Relaxed structures: I-43d Bi4Ge3O12(110) on Ia-3 In2O3(110)

1 cell of Bi4Ge3O12(110) on 1 of In2O3(110), with [1-11] along [1-1-1]; the film is strained by −3.0% and −3.0% in the plane and +2.1% along its normal. The learned potential PET-MAD placed the film on the substrate, for up to three pairs of terminations. DFT then relaxed up to 6 Å on each side of the interface, with the rest of the substrate held and the rest of the film rigid, and the same atoms of each slab alone.

The interface (20 Bi, 15 Ge, 48 In and 132 O atoms), relaxed in r2SCAN+rVV10:
215
Lattice="8.7904 0 0 -2.9301 8.2877 0 0 0 53.76" pbc="T T F"
O 0.902 1.306 7.228
O 0.32 7.02 7.22
O 5.418 1.057 7.329
In 4.798 3.086 7.445
O 3.664 4.838 7.399
In 7.545 1.299 7.529
O 6.845 3.385 7.475
In 1.691 5.518 7.494
O 5 7.516 7.518
In -1.684 7.495 7.666
In 4.213 0.156 8.845
O 0.865 4.147 8.809
O 3.604 2.319 8.965
In 1.469 2.082 9.143
O 6.551 5.867 9.097
In 4.423 6.233 9.085
O 2.29 6.598 9.24
In -1.246 4.022 9.393
O 2.134 0.012 9.496
O -0.659 1.901 9.526
In 1.678 5.042 10.73
O 5.002 0.757 10.785
O 3.889 4.952 10.805
O 5.015 7.529 10.789
In 4.196 2.835 10.992
In -1.663 6.976 10.955
O 1.969 2.919 11.12
O 6.278 3.258 11.057
O -0.416 5.165 11.106
In 7.112 1.171 11.216
O -0.69 8.175 12.419
O 1.973 6.181 12.483
In 4.199 6.355 12.502
In 4.395 0 12.742
O -0.429 2.224 12.679
In -1.465 4.144 12.742
O 6.29 6.064 12.806
In 1.661 1.933 12.983
O 3.887 2.107 13.002
O 6.55 0.113 13.066
In -1.269 7.113 14.296
O 6.29 3.129 14.373
O -0.429 5.049 14.437
O 3.887 5.387 14.377
In 7.522 1.314 14.537
In 1.661 5.458 14.537
O 1.973 3.35 14.636
O 0.853 0.757 14.7
O 0.853 7.533 14.697
In 4.199 3.247 14.777
O 3.783 8.286 16.008
In 7.129 4.283 16.09
O -2.24 6.439 16.072
O 3.62 1.735 16.267
In 1.465 2.072 16.331
In 4.395 6.216 16.331
O -0.69 2.408 16.395
O 2.24 5.992 16.591
In 1.661 8.149 16.572
O 5.007 4.146 16.654
In 7.522 0.897 17.885
O 0.957 0.794 18.026
O 2.077 3.387 17.962
O -0.853 4.899 17.966
In 4.199 2.83 18.125
In -1.662 6.974 18.125
O 0.429 7.383 18.225
O 5.431 1.015 18.289
O 4.903 7.044 18.285
In 1.269 5.319 18.366
O 5.17 4.031 19.596
O 7.833 2.037 19.66
In 1.269 2.211 19.679
In 4.395 0 19.92
In -1.465 4.144 19.92
O 2.501 6.368 19.856
O 3.36 1.92 19.983
O 0.69 4.257 20.243
In 4.592 6.077 20.16
O -1.973 6.25 20.179
In 4.592 2.969 21.473
O 5.431 0.905 21.614
O 0.957 1.243 21.554
O 0.429 7.272 21.551
In 7.522 1.314 21.714
In 1.661 5.458 21.714
O 4.903 7.494 21.814
O 6.713 3.389 21.874
O 3.783 4.901 21.878
In -1.661 7.391 21.955
In 4.184 0.138 23.23
O 3.598 2.279 23.212
O 0.807 4.169 23.162
In 1.449 2.081 23.48
O 6.533 5.883 23.473
In 4.384 6.247 23.505
O 2.236 6.557 23.548
O 8.103 1.825 23.76
In -1.27 3.996 23.765
O -0.862 8.274 23.868
O 5.09 0.745 25.031
In 1.631 5.094 25.05
O 3.848 4.927 25.13
In 4.224 2.84 25.226
O 1.958 2.985 25.342
In -1.671 6.903 25.343
O 4.963 7.518 25.268
O 6.307 3.218 25.399
O -0.413 5.121 25.534
In 7.175 1.2 25.583
In 4.168 6.194 26.814
O 2.016 6.333 26.828
In 4.261 0.059 26.867
O -0.829 8.139 26.859
O -0.361 2.255 27.007
O 6.227 5.81 27.036
In 1.721 2.097 27.197
O 3.838 2.098 27.16
In 7.29 4.029 27.174
O 6.362 0.339 27.526
O 6.203 3.008 28.839
Bi -2.248 7.66 28.784
O 4.098 5.541 28.853
O 1.961 1.162 29.111
Ge 6.438 1.251 29.062
O 1.48 3.864 29.051
O -1.174 5.747 29.536
Bi 2.019 5.996 29.491
O 7.981 0.936 29.786
O 5.239 0.347 30.006
Ge 1.963 2.579 30.148
Bi 5.096 4.309 30.382
O 3.656 2.787 30.563
O -1.89 7.746 31
Ge -0.904 6.304 31.203
O 3.203 5.476 31.332
O 0.787 6.649 31.418
O 1.085 2.35 31.628
Bi 4.193 0.72 31.924
Bi 8.368 0.726 32.107
O 5.682 2.27 32.313
O -1.339 5.329 32.575
Ge 3.404 6.298 32.887
O 5.093 6.689 33
O 2.716 7.896 33.087
Bi 0.756 4.146 33.263
O 1.116 0.193 33.632
O -0.717 2.586 33.614
Ge 6.348 2.737 33.867
O 2.774 5.264 34.146
O 5.663 4.277 34.278
O 3.607 0.913 34.541
Bi -2.194 6.221 34.505
O 1.744 2.894 34.73
Ge 1.909 1.163 34.834
O -0.202 4.878 35.113
O 6.169 1.801 35.352
Bi 2.201 8.207 35.743
Bi 3.664 4.06 35.776
O 4.698 5.944 36.168
O 1.26 0.731 36.408
Ge 0.447 5.312 36.686
O 0.285 7.042 36.791
Bi -0.728 2.077 37.017
O 2.146 5.063 36.98
O 7.126 0.133 37.238
O 4.24 1.114 37.378
Ge 4.861 6.864 37.651
O -0.347 4.362 37.922
O -2.241 6.761 38.064
Bi 2.214 0 38.283
O 4.059 3.697 38.32
O 6.552 2.609 38.509
Ge 4.867 2.183 38.614
O 0.282 1.423 38.891
O 4.051 6.402 39.135
Bi 2.614 4.803 39.524
Bi 7.015 4.803 39.551
O -0.341 6.406 39.94
O 4.675 1.424 40.186
Ge 0.473 2.183 40.462
O 2.159 2.605 40.566
Bi 6.609 0.001 40.792
O -0.33 3.7 40.754
O 2.158 6.758 41.013
O 4.04 4.359 41.155
Ge 0.469 6.865 41.425
O 2.702 0.171 41.712
O -0.147 1.126 41.702
Bi 3.668 2.115 42.069
O 6.565 5.045 42.114
O 4.708 7.019 42.256
Ge 4.862 5.289 42.386
O 5.566 0.603 42.693
O 0.189 6.062 42.944
Bi -2.051 8.191 43.165
Bi -0.653 4.072 43.299
O 1.823 1.787 43.785
O 4.157 4.769 43.908
O 6.133 2.913 44.093
Ge 6.284 1.194 44.17
O 8.014 0.73 44.381
O 1.324 4.343 44.781
Bi 2.448 6.298 44.897
O -1.517 5.134 45.086
Ge 1.728 2.715 45.321
O 5.871 0.46 45.692
Bi 4.939 4.072 45.841
Ge -0.704 6.418 45.841
O -1.707 7.795 45.831
O 3.32 2.731 46.008
O 3.942 5.943 46.306
O 0.426 2.208 46.392
O 0.842 6.604 46.443
Bi 8.125 0.394 46.514

The strained slab of I-43d Bi4Ge3O12(110) alone (20 Bi, 15 Ge and 60 O atoms), relaxed in r2SCAN+rVV10:
95
Lattice="8.7904 0 0 -2.9301 8.2877 0 0 0 32" pbc="T T F"
O 4.405 8.251 6.705
Bi 6.062 7.081 7.185
O 6.231 2.713 7.309
O 4.737 5.549 7.608
Ge 7.015 1.27 7.826
O 1.433 4.064 8.129
Bi 2.278 5.973 8.239
O -0.034 1.566 8.314
O 3.111 1.772 8.496
Ge 1.545 2.446 8.769
Bi 5.303 3.868 8.838
O -1.55 4.736 9.009
O 6.055 0.451 9.09
O 0.535 6.774 9.276
O -2.207 7.443 9.273
Ge -1.043 6.197 9.804
O 3.074 5.445 10.114
Bi 4.253 0.682 10.42
O 1.284 2.24 10.515
Bi 8.452 0.763 10.834
O 5.385 2.391 11.093
O -0.881 5.955 11.512
Ge 3.452 6.308 11.609
O 5.151 6.665 11.658
O 2.689 7.867 11.81
Bi 0.805 4.173 11.995
O -0.844 2.633 12.119
O 0.993 0.253 12.422
Ge 6.253 2.732 12.576
O 2.783 5.289 12.879
O 5.672 4.303 13.011
Bi -2.185 6.247 13.238
O 3.616 0.938 13.274
O 1.753 2.919 13.463
Ge 1.918 1.189 13.567
O -0.194 4.904 13.846
O 6.178 1.827 14.085
Bi 3.673 4.085 14.509
Bi 2.21 8.233 14.476
O 4.707 5.97 14.901
O 1.269 0.756 15.141
Ge 0.456 5.338 15.419
O 0.293 7.068 15.524
O 2.155 5.089 15.713
Bi -0.72 2.103 15.751
O 7.135 0.159 15.971
O 4.249 1.139 16.111
Ge 4.869 6.89 16.384
O -0.338 4.387 16.655
O -2.233 6.786 16.797
Bi 2.223 0.025 17.016
O 4.068 3.723 17.053
O 6.561 2.635 17.242
Ge 4.876 2.208 17.347
O 0.291 1.449 17.624
O 4.06 6.428 17.868
Bi 2.623 4.829 18.257
Bi 7.024 4.829 18.285
O -0.333 6.432 18.673
O 4.684 1.45 18.919
Ge 0.482 2.208 19.195
O 2.168 2.631 19.299
Bi 6.618 0.027 19.525
O -0.322 3.726 19.487
O 2.167 6.783 19.746
O 4.049 4.384 19.888
Ge 0.477 6.89 20.158
O 2.711 0.196 20.445
O -0.138 1.152 20.435
Bi 3.677 2.141 20.802
O 6.574 5.07 20.848
O 4.717 7.045 20.989
Ge 4.871 5.314 21.119
O 5.575 0.628 21.426
O 0.198 6.087 21.678
Bi -2.043 8.216 21.898
Bi -0.644 4.098 22.032
O 1.832 1.813 22.518
O 4.166 4.795 22.641
O 6.142 2.939 22.826
Ge 6.293 1.22 22.903
O 8.023 0.756 23.114
O 1.333 4.369 23.514
Bi 2.457 6.323 23.63
O -1.508 5.159 23.819
Ge 1.737 2.741 24.054
O 5.88 0.485 24.425
Bi 4.948 4.098 24.575
Ge -0.695 6.444 24.574
O -1.698 7.821 24.564
O 3.329 2.756 24.741
O 3.951 5.969 25.039
O 0.435 2.234 25.125
Bi 8.134 0.42 25.247
O 0.851 6.629 25.176

The interface (20 Bi, 15 Ge, 48 In and 132 O atoms), relaxed in r2SCAN+rVV10:
215
Lattice="8.7904 0 0 -2.9301 8.2877 0 0 0 53.76" pbc="T T F"
O 5.238 4.043 7.107
O 7.971 2.082 7.165
O 3.271 1.745 7.337
O 2.665 6.654 7.336
In 1.256 2.319 7.405
In -1.455 4.167 7.527
In 1.458 8.286 7.519
O 0.714 4.318 7.619
O -2.014 6.248 7.639
In 4.649 6.015 7.696
In 4.574 2.972 8.848
O 0.418 7.234 9.033
O 5.415 0.959 9.092
O 0.979 1.196 9.128
In 1.666 5.467 9.108
In 7.533 1.316 9.182
O 3.728 4.884 9.337
O 4.901 7.501 9.331
O 6.699 3.355 9.413
In -1.678 7.342 9.429
O 0.862 4.142 10.628
O 3.621 2.295 10.688
In 4.191 0.141 10.765
O 6.532 5.861 10.932
In 1.471 2.06 11.026
In 4.378 6.213 10.992
O 2.234 6.554 11.027
In -1.255 3.996 11.241
O 8.112 1.843 11.26
O -0.832 8.263 11.312
In 1.661 5.041 12.533
O 5.007 0.755 12.614
O 5.007 7.531 12.61
O 3.887 4.938 12.674
In 4.199 2.83 12.774
In -1.662 6.974 12.774
O 1.973 2.9 12.933
O 6.29 3.239 12.873
O -0.429 5.159 12.937
In 7.129 1.175 13.014
O -0.69 8.175 14.245
O 1.973 6.181 14.308
In 4.199 6.355 14.327
O -0.429 2.224 14.504
In 4.395 0 14.568
In -1.465 4.144 14.568
O 6.29 6.064 14.632
In 1.661 1.933 14.809
O 3.887 2.107 14.828
O 6.55 0.113 14.891
In -1.269 7.113 16.122
O 6.29 3.129 16.199
O 3.887 5.387 16.203
O -0.429 5.049 16.262
In 7.522 1.314 16.362
In 1.661 5.458 16.362
O 0.853 0.757 16.526
O 1.973 3.35 16.462
O 0.853 7.533 16.522
In 4.199 3.247 16.603
O 3.783 8.286 17.833
In 7.129 4.283 17.916
O -2.24 6.439 17.897
O 3.62 1.735 18.093
In 1.465 2.072 18.157
O -0.69 2.408 18.22
In 4.395 6.216 18.157
O 2.24 5.992 18.416
In 1.661 8.149 18.397
O 5.007 4.146 18.48
In 7.522 0.897 19.71
O 2.077 3.387 19.787
O -0.853 4.899 19.791
O 0.957 0.794 19.851
In 4.199 2.83 19.951
In -1.662 6.974 19.951
O 5.431 1.015 20.114
O 4.903 7.044 20.111
O 0.429 7.383 20.051
In 1.269 5.319 20.192
O 5.17 4.031 21.422
O 7.833 2.037 21.486
In 1.269 2.211 21.505
In 4.395 0 21.745
In -1.465 4.144 21.745
O 2.501 6.368 21.681
O 3.36 1.92 21.809
In 4.592 6.077 21.986
O -1.973 6.25 22.005
O 0.69 4.257 22.069
In 4.604 2.98 23.274
O 5.466 0.883 23.405
O 0.933 1.216 23.361
O 0.436 7.273 23.373
In 1.659 5.459 23.523
In 7.523 1.312 23.552
O 6.703 3.42 23.705
O 3.786 4.923 23.712
O 4.941 7.465 23.678
In -1.647 7.366 23.783
O 3.578 2.237 24.929
O 0.752 4.163 24.964
In 4.249 0.127 25.071
In 1.418 2.07 25.277
In 4.364 6.251 25.381
O 2.187 6.501 25.426
O 6.631 5.915 25.464
O 2.119 0.033 25.62
O 8.055 1.848 25.609
In -1.315 3.965 25.632
In 1.761 4.831 26.756
O 5.023 0.758 26.924
O 3.862 4.867 26.922
O 4.928 7.622 26.917
In 4.1 2.663 26.998
In -1.839 7.33 27.071
O 1.993 2.771 27.171
O 6.213 3.286 27.203
In 7.016 1.172 27.423
O -0.189 4.748 27.619
Bi 5.456 4.987 28.759
O -0.273 1.915 28.852
O -1.165 7.738 28.928
O 4.228 3.297 29.082
Ge -0.252 3.68 29.08
Bi 0.991 7.021 29.671
O 4.834 0.636 29.836
O 4.636 7.654 29.802
O 7.002 3.981 29.872
O 0.914 4.458 30.115
Ge 4.058 2.089 30.354
Bi 0.703 0.549 30.461
O 2.347 2.037 30.628
O 4.892 5.234 30.968
Ge 4.072 6.791 31.199
O 2.361 6.415 31.268
O -0.216 7.465 31.388
O 4.795 2.568 31.862
Bi 1.897 4.031 32.049
Bi 6.372 4.086 32.237
O 0.349 2.56 32.44
O 4.345 7.603 32.727
Ge -0.337 6.749 33.001
O -2.023 6.343 33.132
O 0.445 5.207 33.203
Bi 5.246 0.64 33.36
O 6.734 2.187 33.676
O 4.882 4.61 33.756
Ge -0.335 2.058 33.97
O 0.285 7.808 34.252
O 0.326 0.507 34.384
O 2.382 3.872 34.646
Bi 5.252 6.851 34.611
O 4.245 1.891 34.835
Ge 4.08 3.621 34.939
O 3.261 8.194 35.219
O -0.18 2.983 35.458
Bi 0.857 4.865 35.849
Bi 2.325 0.725 35.882
O -1.639 7.128 36.274
O 4.729 4.053 36.514
Ge 2.612 7.76 36.792
O 2.774 6.03 36.896
Bi 6.717 2.707 37.123
O 0.912 8.009 37.085
O -1.137 4.651 37.343
O 1.748 3.671 37.484
Ge -1.802 6.208 37.756
O 6.336 0.423 38.028
O 5.3 6.311 38.17
O 1.929 1.087 38.426
Bi 3.775 4.785 38.389
O -0.564 2.175 38.615
Ge 1.122 2.602 38.719
O 5.707 3.361 38.997
O -0.993 6.67 39.24
Bi 0.445 8.269 39.63
Bi 4.834 8.269 39.657
O 3.4 6.666 40.045
O 1.314 3.36 40.291
Ge 5.516 2.602 40.568
O 3.83 2.179 40.671
O 6.319 1.084 40.859
Bi -0.62 4.783 40.898
O 0.901 6.314 41.119
O 1.949 0.426 41.261
Ge 2.59 6.207 41.53
O 6.136 3.658 41.808
O 3.287 4.614 41.818
Bi 2.321 2.669 42.175
O 5.284 8.027 42.22
O -1.649 6.053 42.361
Ge -1.804 7.783 42.492
O 0.422 4.182 42.799
O 2.869 7.01 43.05
Bi 5.11 4.881 43.271
Bi 6.642 0.712 43.405
O 4.166 2.997 43.89
O 1.832 0.015 44.014
O -0.144 1.871 44.198
Ge -0.296 3.59 44.276
O 6.765 4.054 44.487
O 4.665 0.441 44.886
Bi 0.611 6.774 45.003
O 4.575 7.938 45.192
Ge 4.26 2.069 45.427
O 0.117 4.325 45.798
Bi 1.049 0.712 45.947
O 4.765 5.277 45.937
Ge 3.762 6.654 45.947
O 2.668 2.053 46.114
O -0.883 7.129 46.411
O 5.563 2.576 46.498
O 2.216 6.468 46.549
Bi 6.654 4.39 46.62

The interface (20 Bi, 15 Ge, 48 In and 132 O atoms), relaxed in r2SCAN+rVV10:
215
Lattice="8.7904 0 0 -2.9301 8.2877 0 0 0 53.76" pbc="T T F"
O 0.902 1.306 6.904
O 0.32 7.02 6.896
O 5.418 1.057 7.005
In 4.798 3.086 7.121
O 3.664 4.838 7.075
In 7.545 1.299 7.205
O 6.845 3.385 7.151
In 1.691 5.518 7.17
O 5 7.516 7.194
In -1.684 7.495 7.343
In 4.213 0.156 8.521
O 0.865 4.147 8.485
O 3.604 2.319 8.641
In 1.469 2.082 8.819
O 6.551 5.867 8.773
In 4.423 6.233 8.761
O 2.29 6.598 8.916
In -1.246 4.022 9.069
O 2.134 0.012 9.172
O -0.659 1.901 9.203
In 1.678 5.042 10.406
O 5.002 0.757 10.461
O 3.889 4.952 10.481
O 5.015 7.529 10.465
In -1.663 6.976 10.631
In 4.196 2.835 10.668
O 6.278 3.258 10.733
O 1.969 2.919 10.796
O -0.416 5.165 10.782
In 7.112 1.171 10.892
O -0.69 8.175 12.095
O 1.973 6.181 12.159
In 4.199 6.355 12.178
In 4.395 0 12.418
O -0.429 2.224 12.355
In -1.465 4.144 12.418
O 6.29 6.064 12.482
O 6.55 0.113 12.742
In 1.661 1.933 12.659
O 3.887 2.107 12.678
O 6.29 3.129 14.049
In -1.269 7.113 13.972
O -0.429 5.049 14.113
O 3.887 5.387 14.053
In 7.522 1.314 14.213
In 1.661 5.458 14.213
O 1.973 3.35 14.313
O 0.853 0.757 14.376
O 0.853 7.533 14.373
In 4.199 3.247 14.453
O -2.24 6.439 15.748
O 3.783 8.286 15.684
In 7.129 4.283 15.767
O 3.62 1.735 15.943
In 1.465 2.072 16.007
In 4.395 6.216 16.007
O -0.69 2.408 16.071
In 1.661 8.149 16.248
O 5.007 4.146 16.331
O 2.24 5.992 16.267
In 7.522 0.897 17.561
O 2.077 3.387 17.638
O -0.853 4.899 17.642
O 0.957 0.794 17.702
In 4.199 2.83 17.802
In -1.662 6.974 17.802
O 0.429 7.383 17.901
O 5.431 1.015 17.965
In 1.269 5.319 18.042
O 4.903 7.044 17.961
O 7.833 2.037 19.336
O 5.17 4.031 19.273
In 1.269 2.211 19.355
O 2.501 6.368 19.532
In 4.395 0 19.596
In -1.465 4.144 19.596
O 3.36 1.92 19.66
In 4.592 6.077 19.836
O 0.69 4.257 19.919
O -1.973 6.25 19.855
In 4.592 2.969 21.149
O 0.957 1.243 21.23
O 0.429 7.272 21.227
O 5.431 0.905 21.29
In 7.522 1.314 21.39
In 1.661 5.458 21.39
O 6.713 3.389 21.55
O 4.903 7.494 21.49
O 3.783 4.901 21.554
In -1.661 7.391 21.631
O 0.825 4.117 22.833
O 3.643 2.264 22.949
In 4.221 0.149 22.95
O 6.527 5.869 23.112
In 4.372 6.24 23.147
In 1.477 2.056 23.18
O 2.228 6.564 23.19
O 8.103 1.837 23.471
In -1.305 3.969 23.457
O -0.847 8.268 23.54
In 1.626 5.007 24.645
O 3.885 4.886 24.689
O 5.122 0.745 24.839
In -1.722 6.914 24.947
O 4.947 7.533 24.87
In 4.233 2.834 25.043
O 1.998 2.911 25.111
O -0.48 5.121 25.138
O 6.323 3.206 25.209
In 7.207 1.196 25.325
O 1.929 6.215 26.262
In 4.045 6.228 26.401
O -0.917 8.185 26.48
In 1.38 8.107 26.624
O -0.352 2.219 26.769
O 6.218 6.011 26.806
In -1.349 4.103 26.882
O 3.794 1.851 26.951
In 1.674 2.001 26.965
O 3.575 8.051 27.54
O 3.813 4.503 27.561
O -0.263 5.476 28.245
Bi -1.662 7.236 28.347
O 6.354 3.693 28.649
O 0.89 7.769 28.794
Ge 4.899 4.633 28.878
Bi 4.268 1.747 29.244
O 2.071 1.87 29.239
O 5.255 6.269 29.445
Ge 0.854 6.091 29.462
O 8.522 0.68 29.67
Bi 3.764 7.789 29.699
O 2.495 5.73 29.819
O 4.315 3.733 30.3
O 0.231 3.565 30.409
Ge 0.685 1.891 30.46
O -0.123 6.218 30.938
O 4.336 1.046 31.279
Bi -1.402 4.489 31.484
Bi 2.858 4.431 31.777
O 3.974 6.166 32.119
O 1.003 1.477 32.158
O 6.886 2.143 32.437
Ge 5.156 1.892 32.579
Bi -0.407 7.995 32.819
O -2.08 6.445 32.866
O 4.497 3.474 32.971
O -0.191 4.121 33.253
Ge 5.068 6.517 33.45
O 4.518 0.806 33.775
O 4.477 8.107 33.907
Bi -0.45 1.763 34.134
O 2.421 4.742 34.17
O 0.558 6.723 34.359
Ge 0.722 4.993 34.463
O 1.541 0.42 34.742
O 4.982 5.631 34.981
Bi 3.945 3.749 35.372
Bi 2.478 7.889 35.405
O 6.442 1.486 35.797
O 0.074 4.56 36.037
Ge 2.191 0.854 36.315
O 2.028 2.584 36.419
O 3.89 0.605 36.609
Bi -1.915 5.907 36.646
O 5.94 3.962 36.867
O 3.054 4.943 37.007
Ge 6.604 2.406 37.28
O -1.533 8.191 37.551
O -0.498 2.303 37.693
Bi 1.028 3.829 37.912
O 2.873 7.527 37.949
O 5.366 6.439 38.138
Ge 3.681 6.012 38.242
O -0.904 5.253 38.52
O 5.795 1.944 38.764
Bi -0.032 0.345 39.181
Bi 4.358 0.345 39.153
O 1.402 1.948 39.569
O 3.489 5.254 39.815
Ge -0.713 6.012 40.091
O 0.973 6.435 40.195
Bi 5.423 3.831 40.421
O -1.517 7.53 40.383
O 3.902 2.3 40.642
O 2.854 8.188 40.784
Ge 2.212 2.407 41.054
O -1.377 4.95 41.306
O 1.548 3.95 41.478
O 8.292 0.476 41.678
Bi 2.472 5.889 41.696
O 6.441 2.551 41.826
Ge 6.613 0.843 41.996
O 4.504 4.654 42.294
O 2.126 1.464 42.552
Bi -1.865 7.75 42.834
Bi -0.492 3.714 42.995
O 0.351 5.701 43.256
O 6.053 0.466 43.632
Ge 5.096 4.84 43.954
Bi 3.731 1.762 44.186
O 5.26 6.586 44.212
O 0.129 0.805 44.348
O 6.667 4.21 44.252
O 0.022 8.032 44.373
Ge 0.694 6.498 44.791
O 3.941 3.984 44.975
O 2.473 6.283 44.983
O 0.841 3.438 45.108
Bi 4.278 8.105 45.376
Ge 0.83 1.754 45.723
O 2.574 1.764 45.997
Bi 2.159 4.599 46.347
O 0.329 5.81 46.334
O -0.341 1.215 46.843

The strained slab of I-43d Bi4Ge3O12(110) alone (20 Bi, 15 Ge and 60 O atoms), relaxed in r2SCAN+rVV10:
95
Lattice="8.7904 0 0 -2.9301 8.2877 0 0 0 33.6" pbc="T T F"
O 4.836 3.76 7.242
O 0.188 5.907 7.749
Bi -1.573 7.236 7.743
O 4.416 6.688 8.106
Ge 4.981 5.035 8.366
Bi 3.958 2.108 8.704
O 6.571 5.597 8.976
O 0.204 0.416 9.117
O -0.084 8.096 9.104
Ge 0.711 6.49 9.288
O 4.333 4.056 9.746
O 2.386 6.383 9.71
O -0.518 3.063 9.816
O 2.201 2.538 9.861
Bi 4.03 7.768 9.92
Ge 0.61 1.8 10.127
O 4.952 1.243 10.445
O 0.081 5.895 10.824
Bi -1.512 4.442 11.082
Bi 2.751 4.493 11.248
O 4.297 6.156 11.53
O 0.631 1.181 11.788
Ge 5.125 1.897 12.079
O 6.797 2.289 12.245
O 4.225 3.358 12.401
Bi -0.45 7.96 12.387
O -1.963 6.443 12.608
O -0.069 4.015 12.769
Ge 5.155 6.562 13.036
O 4.51 0.804 13.296
O 4.47 8.104 13.428
Bi -0.457 1.761 13.655
O 2.413 4.74 13.691
O 0.55 6.721 13.88
Ge 0.715 4.991 13.984
O 1.534 0.418 14.263
O 4.975 5.629 14.502
Bi 3.938 3.747 14.893
Bi 2.471 7.887 14.926
O 6.435 1.484 15.318
O 0.066 4.558 15.558
Ge 2.184 0.852 15.836
O 2.021 2.582 15.941
O 3.883 0.603 16.13
Bi -1.922 5.905 16.168
O 5.933 3.961 16.388
O 3.047 4.941 16.528
Ge 6.597 2.404 16.801
O -1.54 8.189 17.072
O -0.505 2.3 17.214
Bi 1.02 3.827 17.433
O 2.866 7.525 17.47
O 5.359 6.436 17.659
Ge 3.673 6.01 17.764
O -0.911 5.251 18.041
O 5.788 1.942 18.285
Bi -0.039 0.343 18.702
Bi 4.351 0.343 18.674
O 1.395 1.946 19.09
O 3.481 5.252 19.336
Ge -0.72 6.01 19.612
O 0.965 6.433 19.716
Bi 5.415 3.829 19.942
O -1.524 7.528 19.904
O 3.895 2.298 20.163
O 2.847 8.186 20.305
Ge 2.205 2.405 20.575
O -1.385 4.948 20.827
O 1.541 3.948 20.999
O 8.285 0.473 21.199
Bi 2.465 5.887 21.217
O 6.434 2.549 21.347
Ge 6.606 0.841 21.517
O 4.497 4.652 21.815
O 2.119 1.462 22.073
Bi -1.872 7.748 22.356
Bi -0.499 3.712 22.516
O 0.344 5.699 22.777
O 6.046 0.464 23.153
Ge 5.088 4.838 23.475
Bi 3.724 1.76 23.707
O 5.252 6.584 23.733
O 6.659 4.208 23.773
O 0.122 0.803 23.869
O 0.015 8.03 23.894
Ge 0.686 6.496 24.312
O 3.934 3.982 24.496
O 2.465 6.281 24.504
O 0.834 3.436 24.629
Bi 4.271 8.103 24.897
Ge 0.823 1.752 25.244
O 2.566 1.762 25.518
Bi 2.152 4.597 25.868
O 0.322 5.808 25.855
O -0.348 1.213 26.364
